Relaxed structures: Pt3Mg on amorphous SiO2

The learned potential PET-MAD made the oxide and the electrode by melting and quenching. DFT then relaxed the atoms toward forces of 0.1 eV/Å.

A periodic stack of oxide and electrode (Mg18O68Pt53Si34), relaxed in r2SCAN:
173
Lattice="10.5 0 0 0 10.5 0 0 0 24.7876" pbc="T T T"
Si 6.231 5.026 0.185
O 8.61 2.875 0.282
Si 3.409 6.122 0.262
O 2.591 4.715 0.454
O 4.943 5.858 0.608
O 5.108 9.791 0.551
O 7.654 10 0.693
Si 3.796 0.241 0.788
Si 10.409 7.277 0.809
O 0.268 5.699 0.922
O 8.78 7.353 0.854
O 0.569 3.021 1.123
O 2.556 9.788 1.17
Si 1.253 4.496 1.34
O 7.277 5.127 1.428
O 2.909 7.14 1.397
Si 9.566 2.532 1.532
O 9.432 0.953 1.989
O 3.965 1.319 2.031
Si 7.962 6.486 1.959
O 0.655 8.169 1.965
Si 2.264 8.459 2.039
Si 7.997 0.144 2.135
O 6.985 1.359 2.504
O 9.046 3.492 2.735
O 6.787 7.333 2.678
O 1.566 4.551 2.931
O 9.132 6.278 3.049
O 5.43 3.246 3.283
Si 4.202 2.122 3.421
O 7.787 9.607 3.397
O 2.961 8.713 3.475
Si 6.547 2.154 3.828
Si 6.983 8.273 3.976
O 2.84 2.603 4.123
Si 9.17 3.509 4.336
Si 1.642 3.715 4.314
O 5.259 1.266 4.508
O 0.189 2.965 4.63
Si 9.289 6.442 4.644
O 5.483 8.458 4.604
O 7.888 2.475 4.759
O 0.336 6.816 4.936
Si 3.804 8.483 4.85
O 8.066 7.533 5.045
O 8.919 4.902 5.099
O 1.934 4.771 5.487
O 3.205 7.055 5.456
Si 1.646 6.376 5.917
O 3.551 9.678 5.889
Mg 4.865 0.592 6.486
Mg 8.987 1.228 6.564
Mg 2.233 9.824 7.503
Mg 8.122 7.881 7.631
Mg 4.149 6.566 7.658
Pt 1.306 6.925 8.043
Pt 9.973 9.795 8.081
Pt 0.532 1.736 8.204
Pt 3.108 1.943 8.219
Mg 1.276 4.316 8.22
Pt 9.345 5.575 8.19
Pt 7.412 0.221 8.311
Pt 5.784 2.502 8.288
Pt 6.499 5.104 8.273
Pt 8.421 2.95 8.439
Pt 4.713 0.002 9.046
Pt 3.913 4.338 9.051
Pt 6.21 8.414 9.35
Pt 3.39 8.308 9.457
Pt 0.802 8.616 9.955
Pt 7.893 6.456 10.222
Mg 9.595 1.268 10.333
Pt 8.675 9.048 10.274
Pt 5.121 6.27 10.386
Mg 4.325 2.188 10.528
Pt 1.661 2.878 10.456
Pt 6.712 1.293 10.626
Pt 9.764 4.275 10.602
Pt 2.181 6.164 10.603
Mg 6.871 4.022 10.691
Mg 2.288 0.084 10.846
Pt 3.751 4.407 11.812
Pt 10.352 6.92 11.796
Pt 3.896 7.856 12.096
Mg 5.413 10.182 12.328
Pt 8.188 0.038 12.433
Pt 0.24 9.589 12.354
Pt 8.471 2.676 12.471
Pt 7.712 7.899 12.517
Pt 0.555 1.754 12.639
Pt 1.012 4.467 12.671
Pt 3.177 1.845 12.829
Pt 5.676 2.757 12.791
Pt 8.508 5.304 12.761
Mg 5.682 5.851 13.051
Pt 2.707 9.709 13.565
Mg 1.931 6.871 13.661
Pt 5.442 8.255 14.238
Pt 9.876 7.901 14.255
Pt 3.434 4.221 14.444
Pt 7.191 1.458 14.472
Pt 7.127 4.122 14.667
Pt 0.438 0.186 14.797
Mg 7.702 9.434 14.815
Pt 4.58 0.529 14.868
Mg 9.741 2.665 14.852
Pt 7.6 6.704 15.006
Mg 2.27 1.972 15.438
Pt 1.022 4.54 15.381
Pt 5.258 5.676 15.826
Pt 5.173 2.856 15.921
Pt 1.221 8.444 16.032
Pt 2.801 6.326 16.134
Pt 3.768 8.751 16.121
Pt 9.172 5.004 16.199
Pt 8.956 0.538 16.342
Pt 9.133 8.161 16.736
Pt 6.252 0.462 16.804
Pt 6.315 8.295 16.881
Mg 7.712 2.903 17.048
Mg 0.574 6.282 17.619
O 6.909 0.135 18.743
O 9.01 1.691 19.147
Si 6.46 8.51 19.233
O 1.426 1.788 19.264
O 6.018 6.908 19.431
O 4.126 2.333 19.567
Si 7.516 1.224 19.717
O 6.721 2.66 19.707
O 1.006 5.844 19.701
Si 10.416 1.917 19.907
Si 2.7 2.094 20.269
Si 5.31 3.09 20.395
O 5.11 4.681 20.389
O 7.746 8.6 20.413
O 10.297 3.468 20.472
O 5.495 9.304 20.456
Si 5.938 6.03 20.75
Si 1.015 4.48 20.765
O 2.327 3.565 20.894
O 10.446 0.763 21.019
O 2.839 7.298 21.032
Si 1.319 6.823 21.062
O 7.429 0.59 21.22
O 7.403 5.517 21.275
O 2.903 0.997 21.439
Si 6.83 9.558 21.39
O 0.398 8.065 21.472
O 5.218 6.91 21.941
O 5.185 2.597 21.957
O 1.034 5.516 22.024
Si 3.808 7.607 22.305
Si 10.416 0.505 22.593
O 7.604 2.856 22.666
Si 8.14 5.747 22.69
O 8.795 7.196 22.69
O 3.653 9.201 22.653
Si 2.885 0.128 22.803
Si 9.987 8.227 22.823
O 9.428 9.755 22.903
O 6.619 9.303 23.016
O 9.272 4.629 23.118
O 1.318 10.448 23.144
O 10.072 1.958 23.22
Si 6.136 2.542 23.254
Si 8.951 3.086 23.499
O 3.238 6.794 23.598
O 6.981 5.781 23.788
O 6.218 1.145 23.999
O 3.474 0.912 24.121
O 0.349 7.863 24.151
O 5.749 3.583 24.44
Si 6.422 10.119 24.411

A periodic stack of oxide and electrode (Mg18O68Pt53Si34), relaxed in r2SCAN:
173
Lattice="10.5 0 0 0 10.5 0 0 0 26.9528" pbc="T T T"
O 6.358 7.314 0.051
O 4.823 5.155 0.36
Si 3.057 8.298 0.524
Si 4.678 3.589 0.731
O 6.203 3.025 0.814
O 8.886 3.8 0.845
Si 10.3 4.613 0.993
Si 5.402 6.496 1.054
O 6.781 9.719 1.157
O 1.079 3.674 1.344
O 4.147 7.46 1.382
Si 7.645 3.029 1.577
O 2.353 9.319 1.555
O 8.093 1.488 1.742
O 2.029 1.382 2.093
O 3.735 3.456 2.054
O 10.107 5.668 2.209
Si 7.54 0.073 2.292
Si 2.19 2.974 2.291
O 6.299 6.097 2.347
Si 2.106 10.396 2.718
O 8.762 9.669 2.804
O 7.34 3.728 3.015
O 6.517 0.398 3.505
Si 6.922 5.2 3.55
O 0.757 10.011 3.492
Si 9.848 6.135 3.731
O 1.912 3.383 3.833
O 3.278 10.423 3.846
O 10.124 7.7 3.87
Si 9.892 9.273 3.878
O 8.295 5.848 4.136
O 4.275 7.413 4.481
O 5.729 5.069 4.652
O 0.449 5.423 4.704
O 10.141 1.72 4.915
Si 1.707 4.45 5.023
Si 6.295 0.299 5.096
O 3.131 5.154 5.345
Si 4.528 5.972 5.26
Si 3.444 0.296 5.411
O 9.39 9.746 5.356
O 4.901 1.047 5.519
O 6.123 9.223 5.474
O 7.562 1.051 5.842
Si 4.826 8.301 5.77
Si 9.173 0.763 5.869
O 2.158 1.095 5.97
Si 0.769 1.917 6.126
O 1.075 3.516 6.247
O 3.601 9.343 6.215
O 5.188 6.866 6.552
O 10.145 1.21 7.185
Mg 10.198 4.837 7.471
Mg 6.344 2.547 7.738
Mg 2.699 8.933 8.191
Pt 1.203 6.835 8.335
Mg 6.369 6.512 8.454
Pt 7.853 4.314 8.823
Pt 2.299 4.467 8.924
Pt 4.849 4.153 9.088
Pt 9.165 6.67 9.082
Mg 8.132 9.01 9.123
Pt 3.755 6.665 9.192
Pt 6.913 0.69 9.349
Pt 4.335 1.489 9.275
Mg 9.581 1.491 9.318
Pt 5.077 9.149 9.436
Pt 0.352 8.957 9.685
Pt 10.332 4.128 9.914
Pt 1.888 2.185 10.068
Pt 2.724 10.132 10.503
Pt 6.662 2.968 10.791
Mg 1.616 6.306 10.86
Pt 5.638 5.89 11.004
Pt 8.256 5.264 11.415
Mg 9.304 7.807 11.445
Mg 5.422 0.44 11.485
Mg 4.008 3.33 11.536
Pt 6.616 8.311 11.505
Pt 0.355 0.544 11.552
Pt 3.763 7.841 11.637
Pt 8.278 10.401 11.664
Pt 9.113 2.574 11.774
Pt 1.256 3.878 12.138
Pt 1.29 8.697 12.407
Pt 2.747 1.194 12.626
Pt 3.235 5.457 13.004
Pt 6.092 4.412 13.134
Pt 0.181 6.247 13.135
Pt 5.307 1.852 13.631
Pt 7.999 6.903 13.59
Mg 3.989 9.589 13.63
Pt 5.365 7.134 13.666
Pt 6.635 9.805 13.71
Pt 8.893 4.346 13.833
Pt 0.244 2.192 13.942
Mg 9.403 9.122 13.932
Mg 8.053 1.585 13.968
Pt 3.036 3.059 14.426
Mg 2.226 7.327 14.515
Mg 1.364 10.453 14.64
Mg 1.085 4.615 15.074
Pt 4.678 5.128 15.223
Pt 6.922 3.453 15.523
Pt 3.63 0.6 15.824
Pt 9.588 6.227 15.784
Pt 9.679 0.661 16.012
Pt 6.398 0.852 15.983
Pt 5.21 8.959 15.956
Pt 6.706 6.746 16.141
Pt 7.873 9.17 16.119
Pt 9.489 3.254 16.187
Pt 10.465 8.716 16.326
Pt 1.434 2.22 16.448
Pt 2.607 8.899 16.508
Pt 4.63 2.761 16.611
Pt 1.437 6.623 17.011
Pt 4.036 6.82 17.116
Pt 2.731 4.397 17.265
Pt 8.034 4.964 17.586
Pt 5.502 4.813 17.86
Mg 8.709 7.475 17.945
Mg 0.221 4.48 18.085
O 9.757 7.608 19.711
O 0.339 2.149 20.351
O 10.343 4.871 20.443
O 1.048 9.923 20.599
Si 0.021 8.656 20.825
Si 9.809 6.365 20.876
Si 10.258 3.406 21.224
Si 1.02 0.953 21.259
O 8.733 3.103 21.565
O 9.22 9.265 21.57
O 8.421 6.238 21.694
O 0.436 7.293 21.683
O 2.361 1.696 21.856
O 6.193 2.934 22.207
O 3.26 7.033 22.33
O 6.074 7.43 22.421
O 7.87 0.73 22.47
Si 7.684 2.316 22.49
O 0.041 0.77 22.562
O 0.648 3.532 22.581
O 3.064 4.384 22.658
Si 9.204 10.373 22.737
Si 2.177 3.02 22.834
Si 7.374 6.569 22.897
Si 4.617 7.523 23.135
Si 3.029 5.812 23.439
O 6.764 5.233 23.541
Si 6.326 3.708 23.667
O 4.418 9.002 23.742
O 7.692 2.862 24.055
O 8.152 7.349 24.072
O 9.259 9.723 24.195
O 2.528 2.532 24.34
O 4.387 6.313 24.257
O 1.812 5.823 24.516
O 5.044 3.425 24.57
O 4.434 0.829 24.902
Si 9.126 8.299 24.935
Si 3.952 2.345 25.084
O 0.062 7.62 25.118
Si 4.683 9.764 25.137
O 6.223 9.53 25.567
Si 1.029 6.509 25.768
O 3.732 9.182 26.305
O 8.517 8.598 26.405
O 3.808 2.718 26.64
O 0.155 5.399 26.575
O 2.012 7.255 26.819
Si 6.967 8.795 26.796

A periodic stack of oxide and electrode (Mg18O68Pt53Si34), relaxed in r2SCAN:
173
Lattice="10.5 0 0 0 10.5 0 0 0 27.3078" pbc="T T T"
O 5.557 1.674 0.241
O 8.578 8.612 0.792
Si 9.995 7.826 0.928
O 3.397 0.544 1.159
Si 7.089 9.072 1.176
O 0.397 8.935 1.636
Si 6.091 1.496 1.748
O 6.875 0.081 1.846
O 10.205 6.472 1.837
O 6.683 7.897 2.19
O 1.275 0.633 2.429
O 6.709 2.909 2.357
O 2.299 6.248 2.535
Si 2.881 0.942 2.69
O 4.452 4.559 2.677
O 4.754 1.778 2.785
Si 0.316 9.953 2.863
Si 0.742 5.896 2.968
O 0.676 4.284 3.15
Si 5.33 3.311 3.212
O 9.347 0.045 3.34
Si 3.655 5.845 3.341
O 2.476 2.381 3.442
O 4.717 7.041 3.521
Si 6.251 7.53 3.673
O 3.398 10.284 3.751
Si 1.127 3.04 4.102
O 0.865 9.183 4.171
O 10.245 2.23 4.404
O 0.334 6.507 4.414
O 7.167 6.429 4.469
O 6.445 8.883 4.551
Si 9.271 0.963 4.702
O 5.559 3.521 4.781
O 3.15 5.513 4.822
O 7.721 1.396 5.11
Si 3.686 10.255 5.349
O 4.836 0.939 5.487
O 1.682 3.466 5.579
Si 0.783 9.583 5.734
O 9.995 0.099 5.909
Si 6.363 1.168 6.042
Si 0.192 6.642 6.023
Si 2.548 4.732 6.093
Si 7.485 6.299 6.084
Si 6.067 8.91 6.139
O 4.433 8.974 6.071
O 2.216 10.306 6.085
Si 5.503 3.894 6.377
O 9.103 6.249 6.352
O 0.493 8.177 6.498
O 6.661 5 6.608
O 1.365 5.706 6.725
O 3.968 4.256 6.825
O 6.721 7.582 6.81
O 6.699 10.261 6.79
O 6.081 2.467 7.051
Mg 10.027 4.131 9.121
Mg 8.884 0.504 9.272
Mg 5.803 1.96 9.296
Mg 5.556 7.668 9.459
Mg 2.258 8.335 9.77
Pt 4.183 10.066 10.049
Pt 2.477 1.491 10.202
Pt 5.987 5.119 10.153
Pt 3.428 6.025 10.243
Pt 8.481 5.786 10.255
Pt 6.726 9.961 10.277
Pt 7.951 3.027 10.444
Pt 1.73 4.032 10.471
Pt 0.585 6.424 10.474
Pt 8.899 8.39 10.468
Pt 0.005 2.042 10.615
Pt 0.459 9.955 10.645
Pt 4.287 3.355 10.927
Pt 6.693 7.246 11.768
Pt 8.63 0.565 11.903
Mg 5.272 1.021 12.071
Pt 10.031 4.29 12.137
Pt 2.605 10.468 12.311
Mg 4.217 8.405 12.383
Pt 1.324 8.129 12.537
Mg 7.113 4.624 12.622
Pt 4.628 5.779 12.614
Mg 9.353 6.955 12.617
Mg 1.875 5.492 12.746
Pt 2.45 2.687 12.955
Pt 6.849 9.514 13.01
Pt 0.353 1.08 13.358
Pt 4.975 3.219 13.548
Pt 8.688 2.579 13.667
Pt 9.448 9.332 13.952
Pt 6.592 1.272 14.382
Pt 4.066 0.375 14.471
Pt 9.006 5.07 14.515
Pt 2.941 7.139 14.589
Mg 0.559 3.541 14.761
Pt 7.796 7.355 14.847
Pt 5.268 8.53 14.84
Mg 1.458 9.524 14.759
Pt 3.038 4.471 15.015
Pt 0.287 6.998 14.961
Pt 5.423 5.94 15.076
Pt 6.923 3.801 15.377
Pt 1.97 1.473 15.565
Mg 9.651 1.001 15.781
Pt 7.442 9.823 15.834
Pt 4.732 2.466 16.061
Pt 3.273 9.146 16.533
Pt 9.616 8.752 16.73
Pt 9.184 3.676 16.968
Pt 1.066 5.206 16.979
Pt 7.531 1.674 17.243
Mg 8.688 6.259 17.202
Pt 3.701 6.543 17.302
Pt 6.213 7.574 17.29
Pt 5.459 0.008 17.415
Pt 5.886 4.886 17.579
Pt 0.925 2.632 17.685
Pt 0.989 10.386 17.686
Pt 1.276 7.739 17.823
Pt 3.26 3.908 17.9
Pt 3.201 1.208 17.968
Mg 7.617 9.525 18.474
Pt 5.434 2.488 18.586
Mg 9.484 1.223 18.941
Mg 4.282 8.704 18.879
Mg 2.266 5.778 19.333
Si 0.972 9.195 19.75
O 8.527 10.329 20.052
O 2.517 8.789 20.529
O 0.853 0.235 20.566
O 7.651 7.948 20.588
O 10.294 8.48 20.75
O 4.985 8.282 21.036
Si 8.813 9.096 21.022
O 5.91 5.837 21.195
O 3.307 6.32 21.152
Si 6.369 7.397 21.393
Si 3.426 7.946 21.524
O 1.742 2.41 21.706
O 3.97 3.874 21.816
Si 4.509 5.383 21.878
Si 1.183 0.904 21.96
Si 2.625 3.399 22.611
O 8.492 9.396 22.606
O 2.131 0.043 23.027
O 1.769 4.734 23.043
O 6.681 7.598 22.975
O 10.428 0.87 23.064
O 3.24 8.024 23.122
O 4.606 5.851 23.436
Si 7.626 8.663 23.758
O 3.024 2.655 23.99
Si 0.91 0.096 24.149
Si 3.837 7.016 24.272
Si 1.46 5.304 24.547
O 0.216 6.347 24.465
O 6.609 9.591 24.643
O 0.492 9.132 24.707
O 8.653 7.934 24.78
O 2.682 6.237 25.091
Si 10.219 7.751 25.146
O 1.238 1.172 25.336
O 4.705 7.886 25.305
Si 2.151 2.53 25.355
O 1.326 3.953 25.481
Si 5.459 9.252 25.752
O 4.367 10.444 25.985
O 3.206 2.323 26.555
O 10.447 7.515 26.727
Si 4.088 1.091 27.113
O 6.167 9.003 27.177
